Relaxed structures from a DFT study of an adlayer of ScCp on Al/Sc-terminated Al3Sc(111)

They can include metastable forms and reference structures, such as a clean host or a free molecule. Learned potentials proposed many of the starting structures, and made any amorphous part.

A slab (Al84C20H20Sc32), relaxed in rev-vdW-DF2 with the first 56 atoms held:
156
Lattice="15.3199 0 0 -7.66 13.2674 0 0 0 27.5" pbc="T T F"
Sc 0 0 6
Al 7.66 0 6
Al 2.736 0.948 6
Al 10.396 0.948 6
Sc 5.471 1.895 6
Al 13.131 1.895 6
Al 0.547 2.843 6
Al 8.207 2.843 6
Al 3.283 3.791 6
Sc 10.943 3.791 6
Al -1.641 4.738 6
Al 6.019 4.738 6
Sc 1.094 5.686 6
Al 8.754 5.686 6
Al -3.83 6.634 6
Al 3.83 6.634 6
Al -1.094 7.581 6
Sc 6.566 7.581 6
Al 1.641 8.529 6
Al 9.301 8.529 6
Sc -3.283 9.477 6
Al 4.377 9.477 6
Al -0.547 10.424 6
Al 7.113 10.424 6
Al -5.471 11.372 6
Sc 2.189 11.372 6
Al -2.736 12.32 6
Al 4.924 12.32 6
Al 6.019 0.316 8.364
Al 13.678 0.316 8.364
Al 1.094 1.264 8.364
Sc 8.754 1.264 8.364
Al 3.83 2.211 8.364
Al 11.49 2.211 8.364
Sc -1.094 3.159 8.364
Al 6.566 3.159 8.364
Al 1.641 4.107 8.364
Al 9.301 4.107 8.364
Sc 4.377 5.054 8.364
Al 12.037 5.054 8.364
Al -0.547 6.002 8.364
Al 7.113 6.002 8.364
Al 2.189 6.95 8.364
Sc 9.848 6.95 8.364
Al -2.736 7.897 8.364
Al 4.924 7.897 8.364
Sc 0 8.845 8.364
Al 7.66 8.845 8.364
Al -4.924 9.793 8.364
Al 2.736 9.793 8.364
Al -2.189 10.74 8.364
Sc 5.471 10.74 8.364
Al 0.547 11.688 8.364
Al 8.207 11.688 8.364
Sc -4.377 12.636 8.364
Al 3.283 12.636 8.364
Sc 12.027 0.631 10.713
Sc 2.195 2.541 10.732
Sc 7.657 4.418 10.715
Al 10.387 5.38 10.749
Sc -2.168 6.313 10.686
Sc 3.275 8.221 10.711
Sc -1.078 12.015 10.698
Al 4.366 0.625 10.762
Al -0.554 1.589 10.775
Al 7.142 1.585 10.782
Al 9.833 2.513 10.784
Al 4.923 3.51 10.79
Al 12.597 3.461 10.753
Al -0.003 4.401 10.77
Al 2.772 5.382 10.786
Al 5.457 6.314 10.806
Al 8.218 7.248 10.761
Al 0.547 7.301 10.781
Al -4.357 8.208 10.757
Al -1.622 9.168 10.797
Al 6.003 9.176 10.775
Al 1.07 10.086 10.778
Sc 8.761 10.103 10.773
Al -3.82 11.063 10.763
Al 3.863 11.053 10.783
Al 6.551 12.005 10.779
Al -6.013 12.959 10.774
Al 1.633 12.988 10.773
Sc 5.465 1.885 13.108
Sc 10.963 3.836 13.139
Al -1.609 4.782 13.07
Sc 1.1 5.694 13.102
Al -3.725 6.649 13.055
Al 9.373 8.36 13.063
Al 6.943 10.487 13.122
Al -5.452 11.439 13.14
Sc 2.174 11.38 13.067
Al -2.636 12.316 13.095
Sc 0 0.02 13.19
Al 7.693 0.021 13.232
Al 2.735 1.022 13.172
Al 13.059 1.837 13.15
Al 8.205 2.81 13.249
Al 0.592 2.867 13.199
Al 3.321 3.849 13.246
Al 8.682 5.585 13.178
Al -1.059 7.632 13.247
Sc 6.617 7.625 13.159
Sc -3.34 9.507 13.194
Al 4.335 9.491 13.237
Al -0.533 10.409 13.249
Al 4.876 12.32 13.245
Al 10.361 0.966 13.264
Al 5.996 4.751 13.285
Al 3.851 6.647 13.278
Al 1.629 8.542 13.265
Sc 8.661 9.889 15.232
Sc -1.263 3.15 15.407
H 11.392 3.648 15.392
Sc 10.053 6.666 15.411
Sc -4.168 12.642 15.386
H -2.271 5.832 15.751
C 11.214 4.542 16.023
H 5.943 8.28 15.95
H -0.059 0.255 16.05
C -3.192 5.606 16.296
H 6.155 0.719 16.44
C 6.807 8.719 16.453
C -0.371 1.16 16.579
H 1.508 2.376 16.633
H 8.11 6.945 16.757
C 8.003 8.036 16.817
H 6.135 10.813 16.83
C 5.282 0.231 16.869
C 0.464 2.26 16.915
C 10.125 4.654 16.929
C 6.893 10.041 16.95
H -1.752 11.352 16.926
H 12.786 0.759 17.002
H 9.271 3.981 16.972
C 13.653 1.41 17.107
C -2.506 12.11 17.133
H 3.863 1.931 17.186
C 4.073 0.866 17.26
C 11.582 6.385 17.346
C 8.828 8.944 17.545
C -0.318 3.193 17.647
C 8.143 10.186 17.613
C 10.347 5.794 17.738
C -3.793 11.884 17.689
C 13.686 2.664 17.77
H -3.281 7.275 17.775
C -4.466 13.136 17.764
H 0.03 4.144 18.047
H 9.788 8.718 18.005
H -4.188 10.924 18.012
H 2.191 0.043 18.149
H 8.501 11.086 18.11
H 12.848 3.145 18.272
H 9.688 6.153 18.526

A slab (Al84C20H20Sc32), relaxed in rev-vdW-DF2 with the first 56 atoms held:
156
Lattice="15.3199 0 0 -7.66 13.2674 0 0 0 27.5" pbc="T T F"
Sc 0 0 6
Al 7.66 0 6
Al 2.736 0.948 6
Al 10.396 0.948 6
Sc 5.471 1.895 6
Al 13.131 1.895 6
Al 0.547 2.843 6
Al 8.207 2.843 6
Al 3.283 3.791 6
Sc 10.943 3.791 6
Al -1.641 4.738 6
Al 6.019 4.738 6
Sc 1.094 5.686 6
Al 8.754 5.686 6
Al -3.83 6.634 6
Al 3.83 6.634 6
Al -1.094 7.581 6
Sc 6.566 7.581 6
Al 1.641 8.529 6
Al 9.301 8.529 6
Sc -3.283 9.477 6
Al 4.377 9.477 6
Al -0.547 10.424 6
Al 7.113 10.424 6
Al -5.471 11.372 6
Sc 2.189 11.372 6
Al -2.736 12.32 6
Al 4.924 12.32 6
Al 6.019 0.316 8.364
Al 13.678 0.316 8.364
Al 1.094 1.264 8.364
Sc 8.754 1.264 8.364
Al 3.83 2.211 8.364
Al 11.49 2.211 8.364
Sc -1.094 3.159 8.364
Al 6.566 3.159 8.364
Al 1.641 4.107 8.364
Al 9.301 4.107 8.364
Sc 4.377 5.054 8.364
Al 12.037 5.054 8.364
Al -0.547 6.002 8.364
Al 7.113 6.002 8.364
Al 2.189 6.95 8.364
Sc 9.848 6.95 8.364
Al -2.736 7.897 8.364
Al 4.924 7.897 8.364
Sc 0 8.845 8.364
Al 7.66 8.845 8.364
Al -4.924 9.793 8.364
Al 2.736 9.793 8.364
Al -2.189 10.74 8.364
Sc 5.471 10.74 8.364
Al 0.547 11.688 8.364
Al 8.207 11.688 8.364
Sc -4.377 12.636 8.364
Al 3.283 12.636 8.364
Sc 12.028 0.631 10.717
Sc 2.192 2.542 10.738
Al 12.597 3.46 10.748
Sc 7.657 4.418 10.715
Al 10.386 5.38 10.745
Sc -2.166 6.314 10.678
Sc 3.275 8.221 10.711
Sc -1.079 12.016 10.701
Al 4.364 0.625 10.764
Al -0.556 1.591 10.78
Al 7.141 1.585 10.783
Al 9.834 2.512 10.783
Al 4.921 3.51 10.791
Al -0.001 4.401 10.768
Al 2.772 5.381 10.787
Al 5.457 6.314 10.807
Al 8.218 7.247 10.761
Al 0.548 7.302 10.78
Al -4.357 8.21 10.753
Al -1.621 9.169 10.797
Al 6.003 9.176 10.777
Al 1.07 10.087 10.778
Sc 8.761 10.102 10.773
Al -3.821 11.064 10.765
Al 3.863 11.053 10.784
Al 6.551 12.003 10.779
Al -6.013 12.958 10.775
Al 1.632 12.988 10.773
Al -1.607 4.781 13.044
Al -3.72 6.649 13.036
Sc 5.463 1.886 13.108
Sc 10.965 3.836 13.132
Sc 1.099 5.695 13.1
Al 9.377 8.352 13.06
Al 6.947 10.482 13.128
Al -5.457 11.43 13.146
Sc 2.174 11.381 13.067
Al -2.639 12.316 13.106
Sc 0 0.013 13.181
Al 7.692 0.022 13.236
Al 2.727 1.023 13.179
Al 13.065 1.841 13.166
Al 8.204 2.809 13.249
Al 0.57 2.869 13.224
Al 3.317 3.849 13.25
Al 8.683 5.582 13.18
Al -1.057 7.632 13.242
Sc 6.618 7.623 13.161
Sc -3.339 9.505 13.195
Al 4.335 9.491 13.24
Al 4.878 12.32 13.25
Al 10.361 0.966 13.262
Al 5.995 4.75 13.285
Al 3.85 6.647 13.279
Al 1.629 8.543 13.265
Al -0.534 10.41 13.25
Sc 8.664 9.858 15.241
H 11.414 3.61 15.346
Sc -1.351 3.233 15.436
Sc 10.095 6.642 15.399
Sc -4.189 12.642 15.393
H -2.23 5.81 15.653
H 5.977 8.162 15.912
C 11.262 4.512 15.977
H 15.107 0.334 16.121
C -3.13 5.572 16.23
C 6.826 8.622 16.425
H 6.068 0.785 16.513
C -0.463 1.263 16.639
H 1.454 2.416 16.556
H 8.165 6.879 16.741
C 8.033 7.967 16.802
H 6.095 10.695 16.808
C 5.199 0.271 16.922
C 0.422 2.346 16.891
C 10.203 4.624 16.919
C 6.87 9.941 16.934
H 9.348 3.953 16.984
H -1.779 11.409 16.986
H 12.707 0.951 17.181
C 13.598 1.576 17.218
H 3.728 1.931 17.215
C -2.556 12.146 17.179
C 3.966 0.871 17.289
C -3.643 6.348 17.3
C 8.824 8.89 17.549
C -0.293 3.33 17.625
C 8.106 10.113 17.617
C 10.451 5.761 17.723
H -3.171 7.237 17.716
C -3.849 11.883 17.704
C -1.616 2.851 17.833
C -4.557 13.116 17.769
H 0.104 4.283 17.969
H 9.784 8.686 18.02
H -4.223 10.911 18.017
H 8.435 11.017 18.125
H -5.574 13.262 18.131
H 12.907 3.376 18.357
H 9.815 6.12 18.529

A slab (Al84C20H20Sc32), relaxed in rev-vdW-DF2 with the first 56 atoms held:
156
Lattice="15.3199 0 0 -7.66 13.2674 0 0 0 27.5" pbc="T T F"
Sc 0 0 6
Al 7.66 0 6
Al 2.736 0.948 6
Al 10.396 0.948 6
Sc 5.471 1.895 6
Al 13.131 1.895 6
Al 0.547 2.843 6
Al 8.207 2.843 6
Al 3.283 3.791 6
Sc 10.943 3.791 6
Al -1.641 4.738 6
Al 6.019 4.738 6
Sc 1.094 5.686 6
Al 8.754 5.686 6
Al -3.83 6.634 6
Al 3.83 6.634 6
Al -1.094 7.581 6
Sc 6.566 7.581 6
Al 1.641 8.529 6
Al 9.301 8.529 6
Sc -3.283 9.477 6
Al 4.377 9.477 6
Al -0.547 10.424 6
Al 7.113 10.424 6
Al -5.471 11.372 6
Sc 2.189 11.372 6
Al -2.736 12.32 6
Al 4.924 12.32 6
Al 6.019 0.316 8.364
Al 13.678 0.316 8.364
Al 1.094 1.264 8.364
Sc 8.754 1.264 8.364
Al 3.83 2.211 8.364
Al 11.49 2.211 8.364
Sc -1.094 3.159 8.364
Al 6.566 3.159 8.364
Al 1.641 4.107 8.364
Al 9.301 4.107 8.364
Sc 4.377 5.054 8.364
Al 12.037 5.054 8.364
Al -0.547 6.002 8.364
Al 7.113 6.002 8.364
Al 2.189 6.95 8.364
Sc 9.848 6.95 8.364
Al -2.736 7.897 8.364
Al 4.924 7.897 8.364
Sc 0 8.845 8.364
Al 7.66 8.845 8.364
Al -4.924 9.793 8.364
Al 2.736 9.793 8.364
Al -2.189 10.74 8.364
Sc 5.471 10.74 8.364
Al 0.547 11.688 8.364
Al 8.207 11.688 8.364
Sc -4.377 12.636 8.364
Al 3.283 12.636 8.364
Sc 12.029 0.632 10.719
Sc 2.191 2.542 10.738
Al 12.597 3.46 10.746
Sc 7.657 4.418 10.716
Al 10.387 5.38 10.743
Sc -2.166 6.315 10.677
Sc 3.276 8.221 10.713
Sc -1.078 12.016 10.699
Al 4.364 0.626 10.762
Al -0.556 1.592 10.781
Al 7.142 1.585 10.783
Al 9.834 2.511 10.783
Al 4.921 3.509 10.79
Al -0.001 4.401 10.767
Al 2.772 5.381 10.787
Al 5.457 6.313 10.806
Al 8.219 7.247 10.761
Al 0.549 7.303 10.78
Al -4.356 8.21 10.753
Al -1.62 9.169 10.797
Al 6.004 9.176 10.778
Al 1.071 10.087 10.779
Sc 8.761 10.102 10.776
Al -3.819 11.063 10.764
Al 3.864 11.053 10.784
Al 6.552 12.002 10.78
Al -6.013 12.959 10.775
Al 1.634 12.987 10.773
Al -1.605 4.78 13.037
Al -3.718 6.65 13.032
Sc 5.462 1.884 13.109
Sc 10.966 3.837 13.13
Sc 1.099 5.695 13.099
Al 9.377 8.349 13.064
Al 6.949 10.478 13.136
Al -5.447 11.44 13.144
Sc 2.177 11.381 13.068
Al -2.635 12.315 13.098
Sc 0.002 0.011 13.178
Al 7.695 0.021 13.232
Al 2.725 1.028 13.177
Al 13.069 1.841 13.169
Al 8.204 2.808 13.249
Al 0.564 2.87 13.231
Al 3.316 3.849 13.248
Al 8.683 5.582 13.181
Al -1.057 7.632 13.242
Sc 6.617 7.62 13.156
Sc -3.339 9.505 13.195
Al 4.338 9.489 13.246
Al 10.363 0.966 13.263
Al 5.995 4.748 13.285
Al 3.851 6.646 13.28
Al 1.63 8.543 13.266
Al -0.532 10.41 13.251
Al 4.881 12.32 13.252
Sc 8.692 9.874 15.24
H 11.399 3.576 15.323
Sc -1.379 3.256 15.445
Sc 10.108 6.63 15.398
Sc -4.167 12.662 15.39
H -2.228 5.775 15.627
C 11.255 4.484 15.951
H 6.007 8.262 16.03
H -0.019 0.453 16.118
C -3.123 5.532 16.212
H 6.135 0.829 16.392
C 6.884 8.695 16.515
C -0.364 1.346 16.644
H 1.452 2.656 16.641
C 5.26 0.358 16.838
H 8.191 6.918 16.765
C 8.089 8.008 16.837
C 0.419 2.495 16.939
C 10.203 4.597 16.902
H 6.229 10.788 16.928
H 3.822 2.059 17.041
H 9.343 3.933 16.965
C 6.988 10.014 17.018
H -1.755 11.491 17.026
H 12.825 0.845 17.115
C 4.041 1.002 17.18
C 13.658 1.541 17.19
C -2.517 12.253 17.181
C -3.623 6.302 17.292
C 8.939 8.91 17.544
C 8.259 10.153 17.642
C 3.167 0.027 17.732
C -0.397 3.401 17.667
C 10.468 5.724 17.715
H -3.14 7.182 17.713
C -3.808 12.047 17.737
C 13.639 2.81 17.827
H -0.093 4.379 18.039
H 9.914 8.681 17.97
H 2.157 0.213 18.097
H 8.633 11.048 18.134
H -4.196 11.103 18.111
H 12.787 3.259 18.335
H 9.838 6.083 18.527

A slab (Al84C20H20Sc32), relaxed in rev-vdW-DF2 with the first 56 atoms held:
156
Lattice="15.3199 0 0 -7.66 13.2674 0 0 0 27.5" pbc="T T F"
Sc 0 0 6
Al 7.66 0 6
Al 2.736 0.948 6
Al 10.396 0.948 6
Sc 5.471 1.895 6
Al 13.131 1.895 6
Al 0.547 2.843 6
Al 8.207 2.843 6
Al 3.283 3.791 6
Sc 10.943 3.791 6
Al -1.641 4.738 6
Al 6.019 4.738 6
Sc 1.094 5.686 6
Al 8.754 5.686 6
Al -3.83 6.634 6
Al 3.83 6.634 6
Al -1.094 7.581 6
Sc 6.566 7.581 6
Al 1.641 8.529 6
Al 9.301 8.529 6
Sc -3.283 9.477 6
Al 4.377 9.477 6
Al -0.547 10.424 6
Al 7.113 10.424 6
Al -5.471 11.372 6
Sc 2.189 11.372 6
Al -2.736 12.32 6
Al 4.924 12.32 6
Al 6.019 0.316 8.364
Al 13.678 0.316 8.364
Al 1.094 1.264 8.364
Sc 8.754 1.264 8.364
Al 3.83 2.211 8.364
Al 11.49 2.211 8.364
Sc -1.094 3.159 8.364
Al 6.566 3.159 8.364
Al 1.641 4.107 8.364
Al 9.301 4.107 8.364
Sc 4.377 5.054 8.364
Al 12.037 5.054 8.364
Al -0.547 6.002 8.364
Al 7.113 6.002 8.364
Al 2.189 6.95 8.364
Sc 9.848 6.95 8.364
Al -2.736 7.897 8.364
Al 4.924 7.897 8.364
Sc 0 8.845 8.364
Al 7.66 8.845 8.364
Al -4.924 9.793 8.364
Al 2.736 9.793 8.364
Al -2.189 10.74 8.364
Sc 5.471 10.74 8.364
Al 0.547 11.688 8.364
Al 8.207 11.688 8.364
Sc -4.377 12.636 8.364
Al 3.283 12.636 8.364
Sc 12.025 0.63 10.71
Sc 2.197 2.539 10.731
Sc 7.657 4.418 10.713
Sc -2.169 6.311 10.691
Sc 3.274 8.221 10.709
Sc -1.079 12.014 10.699
Al 4.366 0.623 10.763
Al -0.554 1.587 10.774
Al 7.142 1.584 10.782
Al 9.833 2.513 10.785
Al 4.923 3.511 10.79
Al 12.597 3.461 10.756
Al -0.003 4.401 10.772
Al 2.771 5.381 10.786
Al 10.387 5.38 10.752
Al 5.457 6.315 10.807
Al 8.217 7.247 10.761
Al 0.546 7.3 10.781
Al -4.357 8.206 10.758
Al -1.622 9.166 10.797
Al 6.002 9.175 10.774
Al 1.069 10.086 10.778
Sc 8.76 10.102 10.77
Al -3.821 11.063 10.764
Al 3.862 11.052 10.782
Al 6.551 12.006 10.777
Al -6.014 12.957 10.775
Al 1.631 12.987 10.773
Al 13.054 1.835 13.143
Sc 5.467 1.887 13.106
Sc 10.961 3.835 13.144
Al -1.61 4.779 13.087
Sc 1.101 5.693 13.102
Al -3.726 6.647 13.067
Al 9.375 8.36 13.06
Al 6.941 10.491 13.115
Al -5.462 11.429 13.143
Sc 2.172 11.38 13.066
Al -2.638 12.315 13.1
Sc -0.002 0.025 13.195
Al 7.691 0.021 13.235
Al 2.74 1.014 13.173
Al 8.204 2.809 13.248
Al 0.604 2.864 13.186
Al 3.323 3.849 13.247
Al 8.679 5.583 13.171
Sc 6.618 7.629 13.165
Sc -3.339 9.506 13.193
Al 4.332 9.493 13.23
Al -0.534 10.407 13.247
Al 4.873 12.32 13.241
Al 10.359 0.964 13.263
Al 5.996 4.752 13.284
Al 3.85 6.648 13.277
Al -1.06 7.63 13.25
Al 1.628 8.541 13.265
Sc 8.634 9.87 15.233
Sc -1.217 3.095 15.394
H 11.386 3.66 15.417
Sc 10.021 6.666 15.414
Sc -4.181 12.615 15.388
H -2.304 5.846 15.819
H 5.902 8.205 15.837
H -0.069 0.165 16.008
C 11.184 4.548 16.046
C -3.238 5.619 16.339
C 6.746 8.656 16.366
H 6.15 0.563 16.548
C -0.371 1.072 16.542
H 1.528 2.256 16.631
H 8.056 6.899 16.715
H 6.026 10.737 16.73
C 7.935 7.988 16.773
C 5.262 0.073 16.942
H 12.777 0.701 16.943
C 0.48 2.152 16.904
H 9.223 3.973 16.948
C 10.073 4.652 16.927
C 6.791 9.976 16.875
H -1.819 11.18 16.892
C 13.654 1.335 17.064
C -2.559 11.942 17.129
H 3.875 1.784 17.332
C 4.061 0.712 17.351
C 11.507 6.393 17.377
C 8.717 8.902 17.54
C -0.292 3.085 17.643
C 8.01 10.134 17.59
C 13.701 2.578 17.746
C 10.268 5.792 17.741
C -3.859 11.716 17.654
H -3.372 7.286 17.819
C -4.506 12.977 17.788
H -4.279 10.749 17.92
H 9.658 8.685 18.04
H 0.068 4.024 18.061
H 8.335 11.034 18.108
H 12.868 3.065 18.249
H -5.511 13.152 18.168
H 9.59 6.144 18.516

A slab (Al84C25H25Sc33), relaxed in rev-vdW-DF2 with the first 56 atoms held:
167
Lattice="15.3199 0 0 -7.66 13.2674 0 0 0 27.5" pbc="T T F"
Sc 0 0 6
Al 7.66 0 6
Al 2.736 0.948 6
Al 10.396 0.948 6
Sc 5.471 1.895 6
Al 13.131 1.895 6
Al 0.547 2.843 6
Al 8.207 2.843 6
Al 3.283 3.791 6
Sc 10.943 3.791 6
Al -1.641 4.738 6
Al 6.019 4.738 6
Sc 1.094 5.686 6
Al 8.754 5.686 6
Al -3.83 6.634 6
Al 3.83 6.634 6
Al -1.094 7.581 6
Sc 6.566 7.581 6
Al 1.641 8.529 6
Al 9.301 8.529 6
Sc -3.283 9.477 6
Al 4.377 9.477 6
Al -0.547 10.424 6
Al 7.113 10.424 6
Al -5.471 11.372 6
Sc 2.189 11.372 6
Al -2.736 12.32 6
Al 4.924 12.32 6
Al 6.019 0.316 8.364
Al 13.678 0.316 8.364
Al 1.094 1.264 8.364
Sc 8.754 1.264 8.364
Al 3.83 2.211 8.364
Al 11.49 2.211 8.364
Sc -1.094 3.159 8.364
Al 6.566 3.159 8.364
Al 1.641 4.107 8.364
Al 9.301 4.107 8.364
Sc 4.377 5.054 8.364
Al 12.037 5.054 8.364
Al -0.547 6.002 8.364
Al 7.113 6.002 8.364
Al 2.189 6.95 8.364
Sc 9.848 6.95 8.364
Al -2.736 7.897 8.364
Al 4.924 7.897 8.364
Sc 0 8.845 8.364
Al 7.66 8.845 8.364
Al -4.924 9.793 8.364
Al 2.736 9.793 8.364
Al -2.189 10.74 8.364
Sc 5.471 10.74 8.364
Al 0.547 11.688 8.364
Al 8.207 11.688 8.364
Sc -4.377 12.636 8.364
Al 3.283 12.636 8.364
Sc 12.063 0.638 10.682
Sc 2.183 2.527 10.707
Sc -2.183 6.329 10.681
Sc 3.283 8.223 10.731
Sc 8.754 10.128 10.728
Al 3.838 11.056 10.748
Sc -1.103 12.005 10.716
Al 4.362 0.621 10.797
Al -0.545 1.627 10.788
Al 7.13 1.556 10.762
Al 9.87 2.52 10.76
Al 4.912 3.486 10.777
Al 12.61 3.488 10.8
Al -0.01 4.415 10.814
Sc 7.679 4.408 10.772
Al 2.751 5.36 10.774
Al 10.406 5.373 10.759
Al 5.475 6.308 10.769
Al 0.537 7.285 10.765
Al 8.207 7.274 10.774
Al -4.398 8.211 10.753
Al -1.618 9.169 10.782
Al 6.018 9.173 10.784
Al 1.075 10.114 10.768
Al -3.838 11.088 10.789
Al 6.563 11.988 10.766
Al -5.987 12.963 10.787
Al 1.637 12.953 10.755
Al 10.503 0.96 13.043
Al 4.96 12.37 13.039
Sc 0.006 0.02 13.104
Sc 5.521 1.903 13.144
Al 8.273 2.673 13.083
Al 5.907 4.735 13.132
Al 8.802 5.775 13.141
Al 3.86 6.517 13.079
Al -3.733 6.621 13.068
Al 1.489 8.599 13.076
Sc -3.318 9.456 13.12
Al 13.177 1.96 13.246
Al 3.261 3.755 13.238
Sc 10.89 3.817 13.196
Sc 1.128 5.748 13.168
Al -1.107 7.595 13.181
Sc 6.552 7.577 13.197
Al 9.274 8.611 13.156
Al 4.378 9.486 13.179
Al 7.12 10.458 13.207
Al -5.453 11.43 13.243
Sc 2.211 11.393 13.18
Al -0.067 13.159 13.197
Al 2.752 0.954 13.284
Al 0.551 2.876 13.29
Al -1.614 4.747 13.267
Al -0.6 10.409 13.255
Al -2.767 12.317 13.288
Sc 7.666 4.258 15.256
Sc 3.047 7.957 15.3
Sc 9.002 0.983 15.412
Sc 10.123 7.047 15.376
H 2.658 11.215 15.4
Sc 5.248 10.945 15.474
H 11.993 0.162 15.624
H 0.715 5.673 15.637
H -2.697 8.944 16.038
C 2.51 12.136 16.008
H 7.984 9.568 16.147
C 1.338 6.377 16.206
C 3.444 13.198 16.224
H 4.977 2.904 16.308
H 0.05 8.206 16.291
C 0.949 7.683 16.613
C -3.45 8.361 16.573
C 5.911 3.271 16.73
H 3.111 5.127 16.736
C 7.14 9.962 16.708
C 2.567 6.064 16.846
H -2.465 6.36 16.771
H 7.109 1.404 16.879
H 5.827 8.166 16.935
H -5.095 9.842 16.881
C 7.085 2.498 16.958
C -3.315 7.007 16.98
C -4.708 8.836 17.027
H 7.705 12.108 17.01
C 1.469 12.267 16.97
H 5.468 5.42 17.143
C 5.989 9.23 17.106
H 0.61 11.604 17.06
C 6.166 4.587 17.185
C 6.989 11.301 17.16
C 10.615 0.725 17.292
C 1.95 8.187 17.479
C 8.062 3.343 17.562
C 2.954 7.183 17.625
H 11.099 1.619 17.683
C 7.496 4.637 17.686
C 10.826 6.642 17.682
C 9.96 7.774 17.707
C 9.398 0.148 17.75
C 5.123 10.12 17.802
C 5.745 11.395 17.84
H 9.053 3.05 17.903
H 1.938 9.163 17.962
H 7.985 5.506 18.12
H 10.627 5.671 18.131
H 8.981 7.832 18.181
H 4.164 9.871 18.249
H 3.842 7.253 18.252
H 5.332 12.288 18.303
H 8.778 0.524 18.562

A slab (Al84C25H25Sc33), relaxed in rev-vdW-DF2 with the first 56 atoms held:
167
Lattice="15.3199 0 0 -7.66 13.2674 0 0 0 27.5" pbc="T T F"
Sc 0 0 6
Al 7.66 0 6
Al 2.736 0.948 6
Al 10.396 0.948 6
Sc 5.471 1.895 6
Al 13.131 1.895 6
Al 0.547 2.843 6
Al 8.207 2.843 6
Al 3.283 3.791 6
Sc 10.943 3.791 6
Al -1.641 4.738 6
Al 6.019 4.738 6
Sc 1.094 5.686 6
Al 8.754 5.686 6
Al -3.83 6.634 6
Al 3.83 6.634 6
Al -1.094 7.581 6
Sc 6.566 7.581 6
Al 1.641 8.529 6
Al 9.301 8.529 6
Sc -3.283 9.477 6
Al 4.377 9.477 6
Al -0.547 10.424 6
Al 7.113 10.424 6
Al -5.471 11.372 6
Sc 2.189 11.372 6
Al -2.736 12.32 6
Al 4.924 12.32 6
Al 6.019 0.316 8.364
Al 13.678 0.316 8.364
Al 1.094 1.264 8.364
Sc 8.754 1.264 8.364
Al 3.83 2.211 8.364
Al 11.49 2.211 8.364
Sc -1.094 3.159 8.364
Al 6.566 3.159 8.364
Al 1.641 4.107 8.364
Al 9.301 4.107 8.364
Sc 4.377 5.054 8.364
Al 12.037 5.054 8.364
Al -0.547 6.002 8.364
Al 7.113 6.002 8.364
Al 2.189 6.95 8.364
Sc 9.848 6.95 8.364
Al -2.736 7.897 8.364
Al 4.924 7.897 8.364
Sc 0 8.845 8.364
Al 7.66 8.845 8.364
Al -4.924 9.793 8.364
Al 2.736 9.793 8.364
Al -2.189 10.74 8.364
Sc 5.471 10.74 8.364
Al 0.547 11.688 8.364
Al 8.207 11.688 8.364
Sc -4.377 12.636 8.364
Al 3.283 12.636 8.364
Sc 12.038 0.644 10.71
Sc 2.183 2.537 10.702
Sc 7.66 4.439 10.701
Sc -2.18 6.303 10.711
Sc 3.274 8.209 10.688
Sc 8.745 10.118 10.729
Al 4.38 0.643 10.766
Al -0.558 1.593 10.79
Al 7.115 1.602 10.758
Al 9.842 2.517 10.756
Al 4.924 3.49 10.783
Al 12.621 3.473 10.793
Al -0.02 4.405 10.79
Al 2.759 5.366 10.761
Al 10.404 5.397 10.779
Al 5.468 6.32 10.794
Al 0.532 7.279 10.782
Al 8.223 7.267 10.772
Al -4.364 8.196 10.785
Al -1.638 9.141 10.782
Al 5.996 9.178 10.776
Al 1.086 10.093 10.769
Al -3.827 11.06 10.765
Al 3.838 11.057 10.805
Sc -1.087 12.014 10.757
Al 6.533 12.006 10.776
Al -6.009 12.957 10.758
Al 1.649 12.972 10.759
Al 7.748 0.156 13.07
Al 2.709 0.993 13.101
Al 8.189 2.926 13.084
Al 3.239 3.736 13.141
Sc 10.933 3.761 13.136
Sc 1.141 5.672 13.127
Al 8.79 5.704 13.146
Al 3.827 6.745 13.127
Al 9.379 8.401 13.082
Al -0.523 10.249 13.086
Al 6.932 10.472 13.093
Al -5.48 11.372 13.129
Al -2.764 12.341 13.126
Sc 7.678 13.232 13.141
Al 10.511 0.941 13.168
Sc 5.486 1.888 13.208
Al 0.51 2.846 13.222
Al 6.081 4.766 13.217
Sc 6.593 7.637 13.201
Al 1.628 8.513 13.174
Sc -3.294 9.513 13.203
Al 4.307 9.521 13.235
Sc 2.099 11.411 13.177
Al 13.17 1.905 13.259
Al -1.634 4.719 13.288
Al -3.805 6.605 13.278
Al -1.087 7.531 13.289
Al 4.891 12.329 13.289
Sc -0.815 11.967 15.233
Sc 8.546 9.881 15.292
Sc 8.903 1.5 15.44
Sc 4.184 5.14 15.376
Sc -4.435 12.709 15.386
H 10.748 4.224 15.566
H 6.45 7.377 15.566
H 2.088 10.506 15.665
H 8.097 4.509 16.006
H 1.305 6.282 16.149
C 7.094 8.058 16.146
C 10.12 3.559 16.175
C 1.257 10.941 16.233
H 9.016 6.915 16.291
H 1.386 1.769 16.409
C 8.742 3.762 16.465
H 3.38 7.959 16.53
H -0.097 9.188 16.514
C 2.246 6.031 16.64
C 8.41 7.765 16.599
H 5.695 9.736 16.638
C 0.139 10.229 16.729
C 1.19 12.271 16.736
H 2.043 12.96 16.716
C 6.661 9.253 16.784
C 1.994 0.994 16.871
C 3.332 6.923 16.859
H 11.609 2.109 16.998
C 10.591 2.495 16.988
H 4 1.965 17.062
H -7.127 12.587 17.098
C 3.366 1.093 17.213
H 1.953 3.891 17.222
C 2.582 4.778 17.216
C -6.108 12.954 17.208
C 8.359 2.813 17.445
C 8.802 8.794 17.487
C -0.628 11.116 17.532
C 0.023 12.379 17.549
C 4.341 6.219 17.565
C 7.717 9.713 17.607
C 9.507 2.036 17.776
C 3.88 4.889 17.783
C -5.004 12.244 17.758
C -3.883 13.116 17.759
H 7.367 2.715 17.884
H 5.299 6.627 17.884
H 9.758 8.853 18.005
H -1.545 10.862 18.058
H -5.018 11.226 18.141
H -2.891 12.882 18.139
H -0.291 13.255 18.112
H 7.695 10.598 18.24
H 4.413 4.108 18.323
H 9.55 1.242 18.519
